Relaxed point defects in Hf3TiN4 (R-3m)

Each is one defect in a periodic cell, named by the atoms that it adds and removes. Nearby atoms may have rearranged, and its site needn't be the most stable one. Unless it was free, the lattice is the bulk crystal's, which may come from another functional.

Ru in place of one Hf atom (Hf26N36RuTi9), relaxed in r2SCAN:
72
Lattice="4.742 8.2133 0 -9.4839 0 0 -1.5807 0.9126 10.2615" pbc="T T T"
Hf -6.341 0.007 0
Ru 0 0 0
Hf -1.565 2.726 0
Hf 1.57 2.719 0
Hf -3.177 5.488 0
Hf 0.004 5.473 0.003
Hf 3.172 5.494 0
Hf 1.599 8.206 0
N -6.336 1.812 1.323
N -3.15 1.819 1.315
N 0.001 1.819 1.322
N -4.737 4.581 1.323
N -1.587 4.562 1.321
N 1.583 4.562 1.321
N -3.164 7.302 1.321
N -0.003 7.307 1.321
N 3.167 7.303 1.322
Hf -7.909 0.913 2.647
Hf -4.742 0.917 2.645
Hf -1.58 0.912 2.649
Hf -6.317 3.647 2.625
Hf -3.165 3.648 2.645
Hf -4.745 6.392 2.647
Hf -0.002 3.679 2.679
Hf -1.553 6.372 2.675
Hf 1.555 6.376 2.679
N -7.91 2.733 3.909
N -4.742 2.738 3.92
N -1.575 2.734 3.911
N -6.322 5.484 3.909
N -3.164 5.483 3.908
N 0.002 5.475 3.94
N -4.739 8.212 3.914
N -1.588 8.212 3.908
N 1.586 8.21 3.911
Ti -6.322 1.823 5.135
Ti -3.151 1.819 5.126
Ti -0.014 1.801 5.131
Ti -4.74 4.564 5.135
Ti -1.583 4.562 5.126
Ti 1.581 4.563 5.131
Ti -3.171 7.307 5.136
Ti -0.001 7.303 5.126
Ti 3.175 7.325 5.131
N -1.583 0.914 6.348
N -6.324 3.651 6.322
N -1.581 6.388 6.342
N -7.909 0.916 6.35
N -4.734 0.914 6.354
N -3.159 3.643 6.354
N -0.001 3.642 6.352
N -4.747 6.392 6.35
N 1.587 6.393 6.352
Hf -1.578 2.733 7.614
Hf -7.877 2.75 7.582
Hf -4.769 2.754 7.586
Hf -6.32 5.447 7.582
Hf -3.157 5.478 7.616
Hf -0.006 5.479 7.636
Hf -4.743 8.214 7.613
Hf -1.581 8.208 7.616
Hf 1.586 8.213 7.614
N -9.49 1.823 8.94
N -6.32 1.819 8.94
N -3.158 1.824 8.94
N -1.585 4.545 8.939
N -7.905 4.564 8.94
N -4.736 4.564 8.94
N -6.324 7.307 8.94
N -3.172 7.307 8.946
N 0.013 7.314 8.939
Hf -6.327 3.653 10.258

Ru in place of one Ti atom (Hf27N36RuTi8), relaxed in r2SCAN:
72
Lattice="4.742 8.2133 0 -9.4839 0 0 -1.5807 0.9126 10.2615" pbc="T T T"
Hf -4.742 2.738 0
Hf 1.577 2.742 0.002
Hf -3.148 5.498 0
Hf 3.156 5.476 0.002
Hf -4.734 8.209 0.009
Hf -1.594 8.191 0
N -6.329 1.817 1.333
N -3.163 1.826 1.307
N 0.009 1.815 1.339
N -4.738 4.572 1.333
N -1.586 4.573 1.335
N 1.581 4.563 1.317
N -0.011 7.3 1.335
N 3.175 7.298 1.339
N -3.165 7.303 1.363
Hf -4.716 0.925 2.638
Hf -1.607 0.928 2.641
Hf -3.159 3.621 2.638
Hf 0.008 3.656 2.639
Hf 1.58 6.379 2.639
Hf -7.903 0.904 2.683
Hf -6.332 3.656 2.656
Hf -4.734 6.392 2.683
Hf -1.588 6.392 2.682
N -7.905 2.741 3.922
N -4.738 2.736 3.907
N -1.583 2.736 3.907
N -3.161 5.445 3.927
N -6.326 5.476 3.922
N 0.003 5.474 3.923
N -4.769 8.229 3.927
N -1.554 8.228 3.927
N 1.581 8.216 3.907
Ti -3.162 1.826 5.133
Ti -6.288 1.886 5.131
Ti -0.034 1.896 5.13
Ti -4.777 4.502 5.131
Ti -1.547 4.493 5.132
Ti -7.902 4.562 5.128
Ru -3.161 7.301 5.131
Ti 0.078 7.307 5.132
Ti 3.083 7.295 5.13
N -7.904 0.943 6.335
N -4.738 0.912 6.339
N -1.584 0.914 6.338
N -3.159 3.647 6.339
N -4.769 6.373 6.335
N -1.554 6.373 6.334
N -6.326 3.653 6.354
N 0.002 3.652 6.354
N 1.58 6.385 6.354
Hf -4.733 2.732 7.605
Hf -1.588 2.732 7.622
Hf -7.905 2.767 7.624
Hf -6.349 5.463 7.624
Hf -3.162 5.484 7.579
Hf 0.026 5.46 7.62
Hf -4.735 8.209 7.579
Hf -1.588 8.21 7.579
Hf 1.582 8.223 7.622
N -9.479 1.815 8.926
N -6.326 1.816 8.928
N -3.162 1.825 8.944
N -4.736 4.571 8.928
N -1.59 4.573 8.922
N -6.312 7.301 8.926
N -3.158 7.299 8.898
N -0.013 7.303 8.922
N -7.901 4.562 8.955
Hf -4.736 0.912 10.259
Hf -3.158 3.646 10.259
Hf -1.589 6.393 10.252

Ru in place of one N atom (Hf27N35RuTi9), relaxed in r2SCAN:
72
Lattice="4.742 8.2133 0 -9.4839 0 0 -1.5807 0.9126 10.2615" pbc="T T T"
Hf -0.011 5.482 0.003
Hf -4.731 8.207 0.007
N -6.313 1.824 1.311
N -3.164 1.827 1.318
N -0.008 1.834 1.315
N -4.736 4.555 1.311
N -1.6 4.551 1.279
N 1.593 4.556 1.274
N -3.15 7.294 1.326
N 0.001 7.323 1.279
N 3.15 7.304 1.315
Hf -7.908 0.912 2.637
Hf -4.743 0.898 2.64
Hf -1.576 0.91 2.644
Hf -6.338 3.659 2.642
Hf -3.149 3.658 2.64
Hf 0.004 3.67 2.588
Hf -4.744 6.392 2.637
Hf -1.561 6.377 2.581
Hf 1.566 6.375 2.588
N -4.742 2.738 3.889
N -7.884 2.787 3.891
N -1.598 2.79 3.889
N -6.355 5.434 3.891
N -3.125 5.439 3.887
N -0.004 5.478 3.89
N -1.531 8.2 3.887
N 1.526 8.203 3.889
Ru -4.742 8.213 4.715
Ti 0.001 2.242 5.056
Ti -1.584 4.561 5.131
Ti 1.574 4.567 5.128
Ti -2.802 7.093 5.059
Ti 2.801 7.092 5.056
Ti 0 7.304 5.131
Ti -6.293 1.84 5.158
Ti -3.187 1.84 5.153
Ti -4.74 4.53 5.158
N -7.888 0.926 6.304
N -4.739 0.904 6.337
N -1.597 0.922 6.304
N -6.333 3.656 6.331
N -3.153 3.652 6.337
N -4.746 6.368 6.304
N -0.001 3.716 6.42
N -1.52 6.353 6.419
N 1.524 6.356 6.42
Hf -7.882 2.737 7.624
Hf -4.745 2.739 7.59
Hf -1.597 2.733 7.626
Hf -6.312 5.458 7.624
Hf -3.176 5.464 7.618
Hf 0.002 5.474 7.634
Hf -4.739 8.212 7.567
Hf -1.578 8.232 7.618
Hf 1.576 8.23 7.626
N -9.491 1.82 8.907
N -6.313 1.826 8.945
N -3.165 1.827 8.939
N -4.738 4.554 8.945
N -6.321 7.31 8.907
N -3.157 7.298 8.914
N -7.906 4.565 8.96
N -1.582 4.567 8.958
N -0.004 7.3 8.958
Hf -7.927 0.91 10.23
Hf -4.752 6.41 10.23
Hf -4.73 0.921 10.25
Hf -9.483 3.625 10.26
Hf -6.321 3.649 10.252
Hf -3.163 3.636 10.25
Hf -7.881 6.4 10.26
